Relaxed structures: La3Ni on amorphous HfO2

The learned potential PET-MAD made the oxide and the electrode by melting and quenching. DFT then relaxed the atoms toward forces of 0.1 eV/Å.

A periodic stack of oxide and electrode (Hf42La30Ni10O84), relaxed in r2SCAN:
166
Lattice="10.5 0 0 0 10.5 0 0 0 26.4351" pbc="T T T"
O 3.833 3.505 0.162
Hf 2.9 1.598 0.318
Hf 6.022 3.035 0.488
O 1.392 8.334 0.799
Hf 5.526 10.271 0.809
O 7.922 3.689 0.996
Hf 5.668 6.939 0.979
O 6.91 8.737 0.994
O 1.639 5.113 1.067
O 9.824 5.451 1.062
O 3.933 6.001 1.058
O 4.206 8.592 1.139
O 9.436 8.196 1.161
O 1.971 0.307 1.536
O 4.674 1.575 1.494
O 7.418 6.215 1.733
Hf 0.037 9.966 1.685
Hf 10.431 3.589 1.832
O 1.912 2.794 1.877
Hf 0.564 6.816 2.055
O 5.441 4.118 2.169
Hf 3.356 4.372 2.193
O 10.251 1.538 2.377
O 7.034 2.08 2.826
Hf 7.922 8.07 2.758
O 8.686 10.029 2.762
O 5.554 10.117 2.838
O 5.573 7.504 3.131
Hf 7.175 4.288 3.199
O 2.258 7.411 3.203
Hf 3.885 8.808 3.175
Hf 1.89 1.321 3.434
O 0.787 4.901 3.361
O 9.637 7.19 3.528
O 3.521 2.748 3.742
O 9.113 3.479 3.675
O 0.822 9.938 3.717
Hf 8.665 1.264 3.784
Hf 5.293 1.471 3.82
O 3.681 5.3 3.92
O 3.433 0.135 4.024
O 7.4 5.915 4.402
O 5.968 3.575 4.727
O 7.579 8.43 4.741
O 0.829 2.143 4.882
O 6.925 0.875 5.073
Hf 0.34 4.017 5.106
Hf 2.598 6.576 5.092
O 3.895 8.186 5.132
Hf 5.899 7.204 5.308
O 9.364 0.272 5.483
Hf 4.069 3.859 5.516
Hf 8.976 6.788 5.573
O 0.802 7.397 5.586
Hf 0.464 9.436 5.652
O 4.493 1.749 5.866
O 2.095 4.648 5.86
O 4.53 5.89 6.177
O 9.634 5.043 6.309
Hf 7.643 9.872 6.335
Hf 4.218 10.255 6.308
O 2.1 10.079 6.524
O 5.777 8.899 6.594
O 9.302 8.522 6.693
O 7.278 6.723 6.854
La 6.494 2.438 7.23
La 5.44 6.065 8.485
La 9.399 4.268 9.01
La 8.859 7.654 8.984
La 2.283 10.325 8.998
La 5.833 10.004 9.243
La 9.132 0.626 9.262
Ni 7.347 2.304 10.13
Ni 7.001 4.818 10.159
La 4.727 2.781 10.631
La 1.889 5.557 10.982
Ni 9.914 5.465 11.538
Ni 3.273 0.335 11.617
La 0.369 8.649 11.561
La 0.814 1.899 11.675
La 7.437 7.02 11.947
La 4.151 8.401 12.129
La 7.406 0.178 12.425
La 7.995 3.722 12.611
Ni 1.941 7.08 13.354
Ni 1.95 9.649 13.49
La 4.269 5.253 14.01
La 3.851 1.384 14.082
La 0.627 4.256 14.203
La 9.844 7.237 14.665
La 10.345 0.147 14.855
La 6.551 8.571 15.295
La 7.311 1.739 15.677
La 2.583 8.028 16.048
Ni 9.3 3.414 16.319
Ni 3.121 4.614 16.334
La 1.566 2.149 16.483
La 7.114 5.259 16.482
Ni 4.781 6.479 16.509
Ni 4.916 2.967 16.618
La 0.811 5.171 17.81
La 4.647 0.62 18.09
La 9.252 8.844 18.061
La 8.616 2.849 18.931
La 4.524 4.436 18.968
O 6.976 4.899 19.165
O 3.71 2.043 19.72
O 9.839 5.442 19.819
Hf 1.655 2.478 19.949
O 7.721 7.86 19.889
O 2.145 4.422 20.282
O 5.682 0.178 20.403
Hf 8 5.926 20.493
O 10.325 2.096 20.662
Hf 0.89 6.322 20.983
Hf 6.883 9.226 21.056
O 8.65 10.264 21.36
Hf 4.639 1.536 21.464
O 3.037 10.365 21.457
O 4.792 3.659 21.635
O 8.211 3.923 21.697
O 2.923 6.434 21.747
O 1.023 8.274 21.651
O 9.547 6.71 22.026
Hf 3.114 8.433 22.04
Hf 8.926 1.736 22.053
O 2.536 2.372 22.141
O 5.186 8.382 22.189
O 6.904 5.994 22.308
O 6.672 1.928 22.409
Hf 2.957 4.46 22.405
O 0.905 4.924 22.514
Hf 9.761 8.885 22.603
O 7.678 8.498 22.799
Hf 6.377 4.03 22.995
O 0.271 0.331 23.087
Hf 9.453 4.877 23.107
Hf 2.325 0.647 23.248
O 4.458 0.875 23.402
O 9.966 2.909 23.486
O 4.847 5.407 23.588
Hf 6.205 7.407 23.722
O 2.665 9.098 23.9
O 8.375 0.893 24.066
Hf 6.322 0.989 24.307
O 2.57 4.171 24.418
O 7.857 4.444 24.379
O 9.792 8.632 24.502
O 5.777 2.937 24.764
Hf 10.17 1.494 24.932
O 9.925 5.723 24.907
O 6.487 9.518 24.951
O 1.732 1.327 25.097
O 2.356 6.537 25.311
Hf 4.067 5.27 25.446
O 7.549 7.139 25.365
O 4.794 7.379 25.378
Hf 1.069 4.938 25.588
Hf 8.367 9.023 25.797
Hf 2.942 8.404 25.895
O 3.888 10.479 25.988
O 0.077 3.129 26.209
O 6.032 5.144 26.227
Hf 8.206 5.378 26.214
O 9.662 0.137 26.4
O 6.722 1.161 26.362

A periodic stack of oxide and electrode (Hf42La30Ni10O84), relaxed in r2SCAN:
166
Lattice="10.5 0 0 0 10.5 0 0 0 26.3392" pbc="T T T"
O 5.363 3.753 0.103
O 0.496 9.055 0.31
Hf 0.972 0.504 0.387
O 9.183 0.466 0.576
Hf 4.582 5.747 0.6
O 2.883 7.429 0.588
O 7.175 9.116 0.631
Hf 7.663 3.897 0.726
O 6.771 5.653 0.846
O 9.131 7.375 0.792
Hf 3.708 2.829 1.144
Hf 0.796 7.279 1.213
O 5.328 1.249 1.253
Hf 7.281 7.433 1.736
O 1.755 3.31 1.76
O 9.575 3.507 1.807
O 5.216 7.341 1.782
O 2.362 10.158 1.764
Hf 3.947 8.932 1.927
O 4.21 4.646 2.233
Hf 9.03 1.526 2.322
O 0.459 0.983 2.408
O 7.255 2.827 2.445
O 0.474 5.774 2.604
O 0.107 8.325 2.984
O 7.683 0.348 3.18
Hf 5.829 1.385 3.242
O 3.957 2.317 3.156
Hf 0.646 3.773 3.446
O 4.828 10.01 3.411
O 7.905 5.876 3.501
O 2.765 8.163 3.507
O 7.176 8.267 3.549
Hf 1.223 9.948 3.568
Hf 9.88 6.766 4.132
O 9.359 2.471 4.173
Hf 4.141 4.123 4.186
O 2.295 4.905 4.386
Hf 7.957 3.966 4.525
O 5.995 3.202 4.564
O 4.819 6.062 4.704
O 10.054 10.319 4.744
O 9.927 4.833 4.861
Hf 7.911 9.718 4.913
O 1.174 2.521 5.031
Hf 2.85 6.84 5.058
Hf 6.695 6.878 5.097
O 2.488 10.473 5.085
O 6.236 0.577 5.25
O 0.871 7.122 5.485
O 8.746 7.837 5.478
Hf 4.479 9.802 5.476
O 7.394 5.261 5.998
O 6.237 8.657 5.983
Hf 9.656 1.632 6.121
O 3.873 3.14 6.053
O 7.85 2.669 6.266
O 3.558 8.216 6.329
Hf 2.373 1.707 6.39
Hf 5.689 2.186 6.462
O 8.582 10.42 6.764
O 4.269 0.666 6.983
La 0.198 8.939 7.05
O 0.722 0.759 7.209
La 0.501 5.058 7.189
La 7.504 4.266 8.232
La 3.761 4.1 8.637
La 7.431 9.183 8.597
La 3.925 7.56 8.706
La 0.628 2.222 9.421
Ni 9.475 7.528 9.435
La 4.223 0.952 9.584
Ni 9.38 4.891 9.806
Ni 5.171 8.95 10.389
La 1.134 5.994 10.47
La 0.641 9.449 11.02
La 7.782 1.76 11.127
La 7.275 6.407 11.117
Ni 8.671 9.174 11.225
Ni 2.194 3.635 11.688
La 4.432 4.597 12.346
La 6.457 9.518 12.72
La 3.21 8.062 12.837
La 9.972 4.029 12.87
La 2.484 1.282 12.996
Ni 1.628 5.698 13.495
Ni 7.662 5.111 13.883
La 9.717 7.57 13.887
La 9.398 0.711 14.522
Ni 1.35 9.428 14.62
La 6.436 2.443 14.656
La 2.363 3.965 15.413
La 6.155 6.536 15.526
La 4.633 9.906 15.49
Ni 7.092 9.721 15.813
La 9.117 4.319 16.345
La 1.846 7.193 16.774
Ni 7.578 1.559 16.894
La 1.593 0.232 17.087
La 8.842 9.019 17.539
La 5.217 3.011 18.049
La 5.402 9.625 18.545
La 9.468 2.051 19.257
O 1.481 6.769 19.324
O 0.981 0.263 19.494
O 3.849 4.806 19.452
Hf 1.926 4.84 19.629
O 4.092 1.871 19.83
O 9.334 8.371 19.86
Hf 0.939 8.639 20.013
O 1.292 2.92 20.323
O 4.817 7.646 20.416
Hf 5.328 5.682 20.469
O 6.217 3.637 20.552
Hf 2.412 1.106 20.706
O 9.43 4.002 20.863
O 7.933 1.459 20.976
O 6.081 10.055 21.011
Hf 5.764 1.611 21.07
Hf 8.222 9.913 21.052
Hf 9.01 6.827 21.266
O 7.125 5.807 21.562
Hf 4.276 9.146 21.596
O 2.209 9.411 21.564
O 1.899 4.986 21.78
O 0.323 7.588 21.768
O 9.998 10.104 21.974
Hf 7.776 3.832 22.066
O 7.799 8.108 22.144
O 4.041 0.766 22.186
Hf 0.478 3.536 22.279
O 4.603 5.724 22.369
O 1.631 1.798 22.61
O 6.502 2.356 22.835
O 9.378 5.472 22.89
O 9.271 2.732 23.202
Hf 0.72 9.098 23.201
Hf 6.305 6.768 23.392
O 4.999 8.449 23.413
Hf 2.896 5.287 23.543
O 3.844 3.365 23.808
O 6.85 4.725 23.872
O 2.275 7.184 23.858
Hf 3.098 1.365 24.003
O 1.196 4.186 24.153
O 2.508 9.87 24.279
O 10.025 7.98 24.383
Hf 5.71 3.159 24.482
O 10.428 0.002 24.694
O 5.019 1.177 24.725
O 7.764 10.4 24.732
Hf 9.073 1.541 24.773
Hf 9.311 6.1 24.768
O 7.62 7.195 24.828
O 4.709 6.399 24.954
Hf 3.586 8.224 24.957
O 7.344 2.277 25.767
O 9.103 4.372 25.767
Hf 9.006 9.086 25.818
O 0.13 2.235 25.873
O 0.534 6.021 26.032
Hf 6.165 0.204 26.053
O 2.649 1.65 26.055
O 2.934 4.567 26.22
Hf 0.902 4.047 26.281
O 4.589 9.419 26.313

A periodic stack of oxide and electrode (Hf42La30Ni10O84), relaxed in r2SCAN:
166
Lattice="10.5 0 0 0 10.5 0 0 0 25.9324" pbc="T T T"
Hf 5.385 2.214 0.12
Hf 7.827 5.067 0.061
Hf 2.992 9.727 0.117
Hf 5.277 7.226 0.314
O 1.706 0.767 0.791
O 4.554 0.541 0.937
O 4.093 3.549 0.88
O 9.35 8.089 0.992
O 1.49 8.563 1.077
O 6.482 8.872 1.109
O 0.844 5.967 1.161
O 3.521 6.022 1.169
O 6.806 2.302 1.436
O 6.365 5.762 1.423
O 10.016 2.382 1.611
O 3.969 8.471 1.634
O 8.631 4.732 1.875
O 8.597 10.428 1.953
O 1.865 3.199 2.228
Hf 0.143 4.381 2.362
Hf 2.3 7.282 2.383
Hf 3.639 4.333 2.646
Hf 5.374 9.823 2.584
Hf 8.353 1.897 2.707
Hf 1.991 1.268 2.832
Hf 9.64 8.824 2.857
Hf 7.151 5.522 3.285
O 0.568 10.431 3.312
O 3.479 0.019 3.379
O 2.042 5.355 3.377
O 8.207 7.303 3.487
O 0.6 7.601 3.508
O 5.019 5.444 3.622
O 6.588 0.673 3.878
O 3.887 2.816 3.95
O 7.31 3.535 4.112
O 10.013 5.296 4.107
O 5.215 8.62 4.151
O 2.894 7.593 4.428
O 9.08 1.527 4.706
O 1.516 1.865 4.848
O 9.226 9.344 4.829
Hf 5.673 2.286 4.93
Hf 9.504 3.608 5.133
Hf 1.201 6.279 5.096
Hf 0.267 0.295 5.331
O 6.709 6.218 5.288
Hf 4.684 6.693 5.332
Hf 3.586 9.546 5.306
Hf 8.442 7.378 5.564
Hf 7.775 0.154 5.823
Hf 2.677 3.383 5.82
O 4.494 0.761 5.886
O 3.033 5.486 5.948
O 0.783 4.314 6.007
O 1.73 9.71 6.145
O 4.813 3.523 6.307
O 10.373 7.207 6.322
O 7.255 8.797 6.335
O 6.897 1.885 6.549
O 4.377 8.27 6.646
O 9.527 0.252 7.015
La 6.879 4.589 7.245
O 2.689 2.848 7.649
La 4.605 1.584 8.141
La 9.907 5.274 8.067
La 6.137 8.194 8.299
La 0.363 8.768 8.254
La 3.439 5.212 8.565
La 8.587 1.429 8.913
Ni 1.25 6.673 9.763
La 3.627 8.374 10.47
Ni 5.358 6.317 10.638
La 8.428 7.333 10.938
La 0.483 4.22 11.102
Ni 8.959 10.015 11.059
La 6.962 4.283 11.259
La 6.184 0.163 11.47
La 1.178 0.5 11.584
Ni 3.035 5.867 11.586
La 3.732 3.41 12.079
La 0.888 7.308 12.632
Ni 9.197 5.373 12.984
La 9.358 2.223 13.353
La 5.063 6.718 13.51
Ni 1.761 1.976 13.764
La 8.289 9.236 14.028
La 3.404 9.896 14.136
La 5.94 2.386 14.699
La 1.478 4.388 14.864
Ni 2.623 7.017 15.063
Ni 5.909 10.127 15.297
La 8.142 5.495 15.441
Ni 8.158 1.004 15.711
Ni 9.543 3.174 16.201
La 0.69 0.971 16.446
La 0.377 7.747 16.763
La 4.096 7.841 17.148
La 4.264 0.92 17.442
La 7.416 9.187 17.427
La 4.38 4.377 17.619
La 7.788 2.784 18.045
O 1.984 0.877 18.648
La 0.528 4.418 18.878
O 10.301 8.279 19.032
Hf 6.51 6.545 19.456
Hf 1.264 9.688 19.507
O 2.871 4.294 19.61
O 2.978 8.472 19.646
O 7.247 1.18 19.726
O 6.953 8.795 19.782
O 4.35 0.678 19.904
Hf 2.788 2.298 20.019
O 6.513 4.277 19.976
O 8.527 6.116 19.995
O 9.337 3.311 20.18
O 9.993 0.307 20.275
Hf 4.891 9.252 20.343
O 1.186 6.186 20.354
Hf 3.234 6.216 20.361
O 5.089 7.207 20.638
Hf 5.716 2.139 20.651
Hf 10.097 7.312 20.82
Hf 8.092 10.206 20.954
Hf 8.097 4.563 21.341
O 1.88 1.003 21.544
Hf 10.365 2.006 21.461
O 0.924 8.766 21.524
O 3.997 2.544 21.789
O 8.616 8.409 21.832
O 6.109 10.461 21.755
O 3.925 5.336 22.017
O 3.822 9.3 22.247
O 6.641 3.131 22.322
O 8.632 1.017 22.403
O 1.194 3.468 22.371
O 9.66 5.957 22.407
O 9.167 3.425 22.707
O 6.969 5.789 22.668
Hf 1.948 9.791 22.869
Hf 5.297 4.641 23.157
Hf 2.577 2.281 23.306
Hf 8.184 7.327 23.539
Hf 5.292 9.997 23.614
O 0.862 1.034 23.808
Hf 0.06 4.577 23.798
Hf 7.946 2.196 23.929
O 7.052 9.086 24.109
O 3.418 0.504 24.21
O 4.023 3.382 24.303
O 6.171 1.174 24.449
O 1.518 5.933 24.486
O 9.521 8.513 24.531
O 1.751 8.802 24.589
O 4.61 5.844 24.75
O 9.373 5.947 24.929
O 1.508 3.325 25.01
O 6.702 3.732 24.958
O 4.506 8.703 25.027
O 9.379 3.366 25.109
O 7.06 6.83 25.238
O 8.894 0.801 25.267
Hf 2.997 4.856 25.453
Hf 0.416 7.442 25.592
Hf 0.197 1.765 25.689
Hf 8.183 9.445 25.926
